Relaxed structures from a DFT study of Ir(CH2CHCH)(CO)3 adsorbed on Ir(211)

They can include metastable forms and reference structures, such as a clean host or a free molecule. Learned potentials proposed many of the starting structures, and made any amorphous part.

A slab (C6H4Ir121O3), relaxed in rev-vdW-DF2 with the first 60 atoms held:
134
Lattice="13.643 0 0 -2.7286 13.3674 0 0 0 25" pbc="T T F"
Ir 6.822 0 6
Ir -0.273 1.337 6
Ir 6.276 2.674 6
Ir -0.819 4.01 6
Ir 5.73 5.347 6
Ir -1.364 6.684 6
Ir 5.184 8.02 6
Ir -1.91 9.357 6
Ir 4.639 10.694 6
Ir -2.456 12.031 6
Ir 2.183 0.446 6.788
Ir 8.732 1.782 6.788
Ir 1.637 3.119 6.788
Ir 8.186 4.456 6.788
Ir 1.091 5.792 6.788
Ir 7.64 7.129 6.788
Ir 0.546 8.466 6.788
Ir 7.094 9.803 6.788
Ir 0 11.139 6.788
Ir 6.549 12.476 6.788
Ir 11.187 0.891 7.575
Ir 4.093 2.228 7.575
Ir 10.642 3.565 7.575
Ir 3.547 4.901 7.575
Ir 10.096 6.238 7.575
Ir 3.002 7.575 7.575
Ir 9.55 8.912 7.575
Ir 2.456 10.248 7.575
Ir 9.004 11.585 7.575
Ir 1.91 12.922 7.575
Ir 0 0 8.363
Ir 6.549 1.337 8.363
Ir -0.546 2.674 8.363
Ir 6.003 4.01 8.363
Ir -1.091 5.347 8.363
Ir 5.457 6.684 8.363
Ir -1.637 8.02 8.363
Ir 4.912 9.357 8.363
Ir -2.183 10.694 8.363
Ir 4.366 12.031 8.363
Ir 9.004 0.446 9.151
Ir 1.91 1.782 9.151
Ir 8.459 3.119 9.151
Ir 1.364 4.456 9.151
Ir 7.913 5.792 9.151
Ir 0.819 7.129 9.151
Ir 7.367 8.466 9.151
Ir 0.273 9.803 9.151
Ir 6.822 11.139 9.151
Ir -0.273 12.476 9.151
Ir 4.366 0.891 9.938
Ir 10.914 2.228 9.938
Ir 3.82 3.565 9.938
Ir 10.369 4.901 9.938
Ir 3.274 6.238 9.938
Ir 9.823 7.575 9.938
Ir 2.729 8.912 9.938
Ir 9.277 10.248 9.938
Ir 2.183 11.585 9.938
Ir 8.732 12.922 9.938
Ir 13.347 1.334 10.719
Ir 6.253 2.657 10.704
Ir 12.799 4.01 10.716
Ir 5.7 5.342 10.733
Ir 12.259 6.683 10.719
Ir 5.153 8.025 10.708
Ir 11.711 9.348 10.717
Ir 4.61 10.688 10.72
Ir 11.165 12.029 10.715
Ir 4.066 13.363 10.71
Ir 2.157 0.445 11.457
Ir 8.688 1.773 11.46
Ir 1.607 3.118 11.455
Ir 8.138 4.455 11.478
Ir 1.06 5.791 11.46
Ir 7.598 7.113 11.474
Ir 0.525 8.46 11.463
Ir 7.06 9.796 11.456
Ir -0.031 11.129 11.458
Ir 6.512 12.469 11.452
Ir 11.188 0.89 12.251
Ir 4.103 2.231 12.284
Ir 10.643 3.571 12.251
Ir 3.54 4.892 12.29
Ir 10.062 6.234 12.274
Ir 3.008 7.578 12.301
Ir 9.552 8.91 12.254
Ir 2.463 10.255 12.283
Ir 9.01 11.588 12.253
Ir 1.923 12.909 12.26
Ir 6.539 1.337 13.125
Ir 13.09 2.678 13.143
Ir 6.003 3.994 13.121
Ir 12.548 5.35 13.147
Ir 5.453 6.716 13.119
Ir 11.994 8.024 13.147
Ir 4.916 9.362 13.116
Ir -2.183 10.702 13.134
Ir 4.369 12.035 13.131
Ir 10.899 13.359 13.142
Ir 1.839 1.769 13.75
Ir 8.991 0.439 13.784
Ir 8.471 3.09 13.783
Ir 1.333 4.459 13.786
Ir 0.774 7.126 13.778
Ir 7.366 8.491 13.784
Ir 0.24 9.805 13.779
Ir 6.806 11.144 13.781
Ir -0.302 12.487 13.771
Ir 7.909 5.783 14.017
Ir 10.838 2.195 14.501
Ir 10.347 4.847 14.502
Ir 3.171 6.209 14.532
Ir 9.774 7.614 14.505
Ir 9.191 10.249 14.503
Ir 2.067 11.62 14.506
Ir 8.64 12.905 14.498
Ir 4.269 0.858 14.586
Ir 3.684 3.553 14.632
Ir 2.642 8.91 14.601
Ir 5.622 5.323 15.449
C 7.607 5.619 15.995
C 3.752 1.998 16.165
H 6.448 2.818 16.158
C 2.664 9.109 16.448
H 2.787 1.729 16.618
C 5.797 3.527 16.687
C 4.397 3.117 16.767
C 5.064 6.341 16.912
O 8.2 5.653 17.016
H 3.809 3.637 17.537
H 6.22 3.848 17.646
O 2.673 9.24 17.599
O 4.775 6.953 17.85

A slab (C6H4Ir121O3), relaxed in rev-vdW-DF2 with the first 60 atoms held:
134
Lattice="13.643 0 0 -2.7286 13.3674 0 0 0 25" pbc="T T F"
Ir 6.822 0 6
Ir -0.273 1.337 6
Ir 6.276 2.674 6
Ir -0.819 4.01 6
Ir 5.73 5.347 6
Ir -1.364 6.684 6
Ir 5.184 8.02 6
Ir -1.91 9.357 6
Ir 4.639 10.694 6
Ir -2.456 12.031 6
Ir 2.183 0.446 6.788
Ir 8.732 1.782 6.788
Ir 1.637 3.119 6.788
Ir 8.186 4.456 6.788
Ir 1.091 5.792 6.788
Ir 7.64 7.129 6.788
Ir 0.546 8.466 6.788
Ir 7.094 9.803 6.788
Ir 0 11.139 6.788
Ir 6.549 12.476 6.788
Ir 11.187 0.891 7.575
Ir 4.093 2.228 7.575
Ir 10.642 3.565 7.575
Ir 3.547 4.901 7.575
Ir 10.096 6.238 7.575
Ir 3.002 7.575 7.575
Ir 9.55 8.912 7.575
Ir 2.456 10.248 7.575
Ir 9.004 11.585 7.575
Ir 1.91 12.922 7.575
Ir 0 0 8.363
Ir 6.549 1.337 8.363
Ir -0.546 2.674 8.363
Ir 6.003 4.01 8.363
Ir -1.091 5.347 8.363
Ir 5.457 6.684 8.363
Ir -1.637 8.02 8.363
Ir 4.912 9.357 8.363
Ir -2.183 10.694 8.363
Ir 4.366 12.031 8.363
Ir 9.004 0.446 9.151
Ir 1.91 1.782 9.151
Ir 8.459 3.119 9.151
Ir 1.364 4.456 9.151
Ir 7.913 5.792 9.151
Ir 0.819 7.129 9.151
Ir 7.367 8.466 9.151
Ir 0.273 9.803 9.151
Ir 6.822 11.139 9.151
Ir -0.273 12.476 9.151
Ir 4.366 0.891 9.938
Ir 10.914 2.228 9.938
Ir 3.82 3.565 9.938
Ir 10.369 4.901 9.938
Ir 3.274 6.238 9.938
Ir 9.823 7.575 9.938
Ir 2.729 8.912 9.938
Ir 9.277 10.248 9.938
Ir 2.183 11.585 9.938
Ir 8.732 12.922 9.938
Ir 13.341 1.333 10.716
Ir 6.252 2.671 10.717
Ir 12.796 4.006 10.715
Ir 5.708 5.341 10.718
Ir 12.252 6.678 10.718
Ir 5.163 8.014 10.714
Ir 11.704 9.351 10.72
Ir 4.62 10.691 10.72
Ir 11.175 12.026 10.709
Ir 4.069 13.364 10.717
Ir 2.151 0.442 11.453
Ir 8.702 1.769 11.457
Ir 1.598 3.112 11.454
Ir 8.152 4.449 11.452
Ir 1.052 5.783 11.453
Ir 7.608 7.132 11.459
Ir 0.508 8.458 11.454
Ir 7.061 9.819 11.494
Ir -0.036 11.13 11.455
Ir 6.521 12.456 11.489
Ir 11.189 0.872 12.275
Ir 4.101 2.229 12.26
Ir 10.648 3.557 12.258
Ir 3.552 4.904 12.259
Ir 10.1 6.247 12.257
Ir 3.005 7.574 12.259
Ir 9.551 8.93 12.281
Ir 2.454 10.247 12.262
Ir 9.017 11.597 12.291
Ir 1.914 12.922 12.261
Ir 0 0.008 13.092
Ir 6.536 1.343 13.137
Ir 13.095 2.676 13.139
Ir 5.996 4.008 13.145
Ir 12.545 5.346 13.143
Ir 5.445 6.671 13.137
Ir 12.003 8.019 13.14
Ir 4.886 9.329 13.093
Ir 11.455 10.691 13.134
Ir 4.336 12.042 13.094
Ir 8.969 0.479 13.784
Ir 1.899 1.786 13.777
Ir 8.433 3.112 13.779
Ir 1.342 4.45 13.78
Ir 7.886 5.787 13.777
Ir 0.795 7.123 13.778
Ir 7.355 8.424 13.786
Ir 0.249 9.798 13.779
Ir -0.289 12.471 13.775
Ir 6.706 11.105 13.999
Ir 4.263 0.87 14.504
Ir 10.81 2.237 14.5
Ir 3.719 3.547 14.504
Ir 10.264 4.878 14.494
Ir 3.168 6.217 14.503
Ir 9.733 7.513 14.501
Ir 2.615 8.881 14.506
Ir 2.069 11.567 14.508
Ir 9.252 10.194 14.583
Ir 8.683 12.957 14.584
C 5.792 10.945 15.698
H -2.559 13.143 15.653
C 10.102 13.109 16.166
O 4.807 10.742 16.312
C 9.901 10.585 16.428
Ir 7.796 11.382 16.587
H 12.704 0.667 16.745
C 9.965 11.892 16.991
H 10.17 9.746 17.083
C 7.071 12.849 17.54
C 7.416 10.014 17.87
O 9.413 0.384 18.141
H 10.189 11.97 18.064
O 7.195 9.202 18.654

A slab (C6H4Ir121O3), relaxed in rev-vdW-DF2 with the first 60 atoms held:
134
Lattice="13.643 0 0 -2.7286 13.3674 0 0 0 25" pbc="T T F"
Ir 6.822 0 6
Ir -0.273 1.337 6
Ir 6.276 2.674 6
Ir -0.819 4.01 6
Ir 5.73 5.347 6
Ir -1.364 6.684 6
Ir 5.184 8.02 6
Ir -1.91 9.357 6
Ir 4.639 10.694 6
Ir -2.456 12.031 6
Ir 2.183 0.446 6.788
Ir 8.732 1.782 6.788
Ir 1.637 3.119 6.788
Ir 8.186 4.456 6.788
Ir 1.091 5.792 6.788
Ir 7.64 7.129 6.788
Ir 0.546 8.466 6.788
Ir 7.094 9.803 6.788
Ir 0 11.139 6.788
Ir 6.549 12.476 6.788
Ir 11.187 0.891 7.575
Ir 4.093 2.228 7.575
Ir 10.642 3.565 7.575
Ir 3.547 4.901 7.575
Ir 10.096 6.238 7.575
Ir 3.002 7.575 7.575
Ir 9.55 8.912 7.575
Ir 2.456 10.248 7.575
Ir 9.004 11.585 7.575
Ir 1.91 12.922 7.575
Ir 0 0 8.363
Ir 6.549 1.337 8.363
Ir -0.546 2.674 8.363
Ir 6.003 4.01 8.363
Ir -1.091 5.347 8.363
Ir 5.457 6.684 8.363
Ir -1.637 8.02 8.363
Ir 4.912 9.357 8.363
Ir -2.183 10.694 8.363
Ir 4.366 12.031 8.363
Ir 9.004 0.446 9.151
Ir 1.91 1.782 9.151
Ir 8.459 3.119 9.151
Ir 1.364 4.456 9.151
Ir 7.913 5.792 9.151
Ir 0.819 7.129 9.151
Ir 7.367 8.466 9.151
Ir 0.273 9.803 9.151
Ir 6.822 11.139 9.151
Ir -0.273 12.476 9.151
Ir 4.366 0.891 9.938
Ir 10.914 2.228 9.938
Ir 3.82 3.565 9.938
Ir 10.369 4.901 9.938
Ir 3.274 6.238 9.938
Ir 9.823 7.575 9.938
Ir 2.729 8.912 9.938
Ir 9.277 10.248 9.938
Ir 2.183 11.585 9.938
Ir 8.732 12.922 9.938
Ir 13.347 1.339 10.728
Ir 6.258 2.671 10.713
Ir 12.799 4.014 10.714
Ir 5.719 5.345 10.71
Ir 12.249 6.679 10.716
Ir 5.164 8.011 10.713
Ir 11.706 9.352 10.718
Ir 4.615 10.688 10.715
Ir 11.162 12.022 10.712
Ir 4.066 13.363 10.717
Ir 2.137 0.445 11.476
Ir 8.701 1.769 11.464
Ir 1.596 3.132 11.508
Ir 8.158 4.444 11.453
Ir 1.056 5.775 11.476
Ir 7.611 7.12 11.456
Ir 0.508 8.455 11.454
Ir 7.061 9.797 11.45
Ir -0.038 11.133 11.453
Ir 6.521 12.472 11.454
Ir 3.547 4.9 12.25
Ir 3 7.571 12.243
Ir 11.185 0.9 12.264
Ir 4.077 2.233 12.255
Ir 10.647 3.542 12.295
Ir 10.103 6.226 12.275
Ir 9.555 8.923 12.27
Ir 2.46 10.25 12.252
Ir 9.004 11.601 12.286
Ir 1.907 12.921 12.255
Ir 6.542 1.337 13.146
Ir 13.085 2.677 13.102
Ir 5.985 4.007 13.135
Ir 12.532 5.354 13.101
Ir 5.452 6.675 13.149
Ir 12.001 8.021 13.143
Ir 4.898 9.342 13.136
Ir 11.456 10.695 13.133
Ir 4.353 12.015 13.134
Ir 10.912 13.338 13.129
Ir 8.942 0.418 13.751
Ir 1.899 1.773 13.832
Ir 8.425 3.114 13.775
Ir 7.885 5.779 13.777
Ir 0.8 7.156 13.772
Ir 7.337 8.457 13.773
Ir 0.255 9.798 13.78
Ir 6.782 11.106 13.765
Ir -0.272 12.459 13.79
Ir 1.335 4.486 14.011
Ir 4.299 0.862 14.499
Ir 3.794 3.534 14.502
Ir 10.243 4.893 14.517
Ir 3.245 6.282 14.495
Ir 9.707 7.553 14.5
Ir 2.643 8.906 14.496
Ir 9.16 10.203 14.508
Ir 2.095 11.561 14.498
Ir 8.619 12.852 14.6
Ir 10.825 2.243 14.714
Ir 13.359 1.361 15.491
C 1.045 4.667 15.834
C 10.264 0.734 16.02
H 9.189 0.58 16.223
C 12.106 2.783 16.214
C 1.206 1.482 16.604
C 8.437 13.25 16.741
O 0.922 4.817 16.973
O 12.053 3.505 17.148
C 12.533 0.285 17.162
H 7.977 12.423 17.301
O 2.022 1.533 17.426
H 10.426 12.774 17.382
H 12.523 0.95 18.041

A slab (C6H4Ir121O3), relaxed in rev-vdW-DF2 with the first 60 atoms held:
134
Lattice="13.643 0 0 -2.7286 13.3674 0 0 0 25" pbc="T T F"
Ir 6.822 0 6
Ir -0.273 1.337 6
Ir 6.276 2.674 6
Ir -0.819 4.01 6
Ir 5.73 5.347 6
Ir -1.364 6.684 6
Ir 5.184 8.02 6
Ir -1.91 9.357 6
Ir 4.639 10.694 6
Ir -2.456 12.031 6
Ir 2.183 0.446 6.788
Ir 8.732 1.782 6.788
Ir 1.637 3.119 6.788
Ir 8.186 4.456 6.788
Ir 1.091 5.792 6.788
Ir 7.64 7.129 6.788
Ir 0.546 8.466 6.788
Ir 7.094 9.803 6.788
Ir 0 11.139 6.788
Ir 6.549 12.476 6.788
Ir 11.187 0.891 7.575
Ir 4.093 2.228 7.575
Ir 10.642 3.565 7.575
Ir 3.547 4.901 7.575
Ir 10.096 6.238 7.575
Ir 3.002 7.575 7.575
Ir 9.55 8.912 7.575
Ir 2.456 10.248 7.575
Ir 9.004 11.585 7.575
Ir 1.91 12.922 7.575
Ir 0 0 8.363
Ir 6.549 1.337 8.363
Ir -0.546 2.674 8.363
Ir 6.003 4.01 8.363
Ir -1.091 5.347 8.363
Ir 5.457 6.684 8.363
Ir -1.637 8.02 8.363
Ir 4.912 9.357 8.363
Ir -2.183 10.694 8.363
Ir 4.366 12.031 8.363
Ir 9.004 0.446 9.151
Ir 1.91 1.782 9.151
Ir 8.459 3.119 9.151
Ir 1.364 4.456 9.151
Ir 7.913 5.792 9.151
Ir 0.819 7.129 9.151
Ir 7.367 8.466 9.151
Ir 0.273 9.803 9.151
Ir 6.822 11.139 9.151
Ir -0.273 12.476 9.151
Ir 4.366 0.891 9.938
Ir 10.914 2.228 9.938
Ir 3.82 3.565 9.938
Ir 10.369 4.901 9.938
Ir 3.274 6.238 9.938
Ir 9.823 7.575 9.938
Ir 2.729 8.912 9.938
Ir 9.277 10.248 9.938
Ir 2.183 11.585 9.938
Ir 8.732 12.922 9.938
Ir 6.796 0 10.712
Ir 13.339 1.333 10.714
Ir 6.252 2.673 10.715
Ir 12.794 4.007 10.715
Ir 5.708 5.342 10.718
Ir 12.251 6.678 10.719
Ir 5.164 8.016 10.715
Ir 11.707 9.348 10.713
Ir 4.62 10.689 10.718
Ir 11.17 12.025 10.71
Ir -0.032 11.132 11.45
Ir 2.145 0.443 11.456
Ir 8.702 1.769 11.459
Ir 1.597 3.112 11.455
Ir 8.153 4.45 11.453
Ir 1.052 5.782 11.453
Ir 7.608 7.135 11.463
Ir 0.508 8.457 11.454
Ir 7.062 9.818 11.499
Ir 6.524 12.458 11.491
Ir 11.191 0.863 12.287
Ir 4.103 2.231 12.261
Ir 10.648 3.556 12.264
Ir 3.553 4.905 12.26
Ir 10.1 6.252 12.263
Ir 3.006 7.576 12.259
Ir 9.549 8.935 12.282
Ir 2.453 10.247 12.261
Ir 9.018 11.594 12.293
Ir 1.913 12.925 12.258
Ir 0.007 0.011 13.085
Ir 6.533 1.351 13.131
Ir -0.546 2.675 13.135
Ir 5.996 4.013 13.144
Ir 12.545 5.346 13.142
Ir 5.448 6.677 13.14
Ir 12.001 8.023 13.138
Ir 4.886 9.331 13.103
Ir -2.179 10.688 13.108
Ir 4.328 12.058 13.072
Ir 8.981 0.474 13.782
Ir 1.899 1.785 13.78
Ir 8.434 3.115 13.778
Ir 1.343 4.452 13.78
Ir 7.889 5.788 13.78
Ir 0.793 7.121 13.776
Ir 7.35 8.425 13.79
Ir 0.251 9.8 13.779
Ir -0.284 12.47 13.774
Ir 6.671 11.129 13.992
Ir 4.264 0.872 14.505
Ir 10.805 2.246 14.506
Ir 3.718 3.548 14.505
Ir 10.264 4.885 14.497
Ir 3.168 6.218 14.503
Ir 9.731 7.53 14.508
Ir 2.613 8.879 14.503
Ir 2.074 11.568 14.51
Ir 9.241 10.216 14.567
Ir 8.739 13.02 14.683
C 5.643 11.145 15.634
H -2.255 12.281 15.628
C 10.388 12.302 16.096
O 4.642 11.14 16.25
H 13.28 1.068 16.26
C 9.817 10.996 16.411
C 12.615 0.222 16.452
Ir 7.736 11.176 16.504
H 10.356 10.314 17.081
H 11.951 0.339 17.307
C 7.473 9.623 17.546
C 7.199 12.409 17.831
O 7.357 8.68 18.197
O 6.898 13.166 18.649

A slab (C6H4Ir121O3), relaxed in rev-vdW-DF2 with the first 60 atoms held:
134
Lattice="13.643 0 0 -2.7286 13.3674 0 0 0 25" pbc="T T F"
Ir 6.822 0 6
Ir -0.273 1.337 6
Ir 6.276 2.674 6
Ir -0.819 4.01 6
Ir 5.73 5.347 6
Ir -1.364 6.684 6
Ir 5.184 8.02 6
Ir -1.91 9.357 6
Ir 4.639 10.694 6
Ir -2.456 12.031 6
Ir 2.183 0.446 6.788
Ir 8.732 1.782 6.788
Ir 1.637 3.119 6.788
Ir 8.186 4.456 6.788
Ir 1.091 5.792 6.788
Ir 7.64 7.129 6.788
Ir 0.546 8.466 6.788
Ir 7.094 9.803 6.788
Ir 0 11.139 6.788
Ir 6.549 12.476 6.788
Ir 11.187 0.891 7.575
Ir 4.093 2.228 7.575
Ir 10.642 3.565 7.575
Ir 3.547 4.901 7.575
Ir 10.096 6.238 7.575
Ir 3.002 7.575 7.575
Ir 9.55 8.912 7.575
Ir 2.456 10.248 7.575
Ir 9.004 11.585 7.575
Ir 1.91 12.922 7.575
Ir 0 0 8.363
Ir 6.549 1.337 8.363
Ir -0.546 2.674 8.363
Ir 6.003 4.01 8.363
Ir -1.091 5.347 8.363
Ir 5.457 6.684 8.363
Ir -1.637 8.02 8.363
Ir 4.912 9.357 8.363
Ir -2.183 10.694 8.363
Ir 4.366 12.031 8.363
Ir 9.004 0.446 9.151
Ir 1.91 1.782 9.151
Ir 8.459 3.119 9.151
Ir 1.364 4.456 9.151
Ir 7.913 5.792 9.151
Ir 0.819 7.129 9.151
Ir 7.367 8.466 9.151
Ir 0.273 9.803 9.151
Ir 6.822 11.139 9.151
Ir -0.273 12.476 9.151
Ir 4.366 0.891 9.938
Ir 10.914 2.228 9.938
Ir 3.82 3.565 9.938
Ir 10.369 4.901 9.938
Ir 3.274 6.238 9.938
Ir 9.823 7.575 9.938
Ir 2.729 8.912 9.938
Ir 9.277 10.248 9.938
Ir 2.183 11.585 9.938
Ir 8.732 12.922 9.938
Ir 13.351 1.337 10.717
Ir 6.255 2.67 10.726
Ir 12.805 4.004 10.72
Ir 5.707 5.339 10.721
Ir 12.257 6.677 10.717
Ir 5.16 8.015 10.716
Ir 11.71 9.355 10.719
Ir 4.613 10.691 10.717
Ir 11.163 12.029 10.719
Ir 4.073 13.358 10.717
Ir 2.15 0.438 11.457
Ir 8.683 1.772 11.497
Ir 1.603 3.11 11.458
Ir 8.156 4.438 11.48
Ir 1.057 5.785 11.457
Ir 7.604 7.122 11.451
Ir 0.512 8.461 11.455
Ir 7.058 9.802 11.454
Ir -0.03 11.139 11.46
Ir 6.515 12.48 11.479
Ir 10.098 6.238 12.246
Ir 11.164 0.894 12.258
Ir 4.092 2.231 12.263
Ir 10.617 3.554 12.262
Ir 3.551 4.897 12.264
Ir 3.005 7.586 12.262
Ir 9.556 8.916 12.253
Ir 2.453 10.269 12.283
Ir 9.005 11.594 12.255
Ir 1.919 12.914 12.285
Ir 13.631 0.007 13.144
Ir 6.517 1.328 13.071
Ir 5.977 4.042 13.114
Ir 12.544 5.343 13.149
Ir 5.45 6.694 13.14
Ir -1.636 8.025 13.142
Ir 4.915 9.356 13.135
Ir 11.455 10.695 13.146
Ir 4.361 12.008 13.093
Ir 13.08 2.671 13.15
Ir 1.897 1.778 13.788
Ir 1.337 4.443 13.778
Ir 7.898 5.822 13.767
Ir 0.795 7.118 13.774
Ir 7.351 8.47 13.778
Ir 0.246 9.8 13.78
Ir 6.813 11.135 13.78
Ir -0.314 12.476 13.776
Ir 8.967 0.431 13.96
Ir 8.401 3.154 14.03
Ir 10.888 2.22 14.507
Ir 3.719 3.571 14.514
Ir 10.325 4.944 14.497
Ir 3.165 6.214 14.5
Ir 9.738 7.574 14.495
Ir 2.626 8.856 14.496
Ir 9.19 10.228 14.498
Ir 8.671 12.881 14.507
Ir 4.266 0.882 14.555
Ir 2.12 11.512 14.589
Ir 6.688 1.68 15.795
C 8.33 0.391 15.875
C 8.011 3.409 15.919
C 4.936 0.591 16.445
H 4.153 11.785 16.355
C 3.107 11.509 16.489
C 2.11 12.516 16.658
O 8.241 4.107 16.845
O 5.996 13.206 16.851
H 2.956 10.575 17.037
H 4.348 1.167 17.174
H 1.193 12.216 17.179
C 6.703 1.912 17.654
O 6.696 2.041 18.797
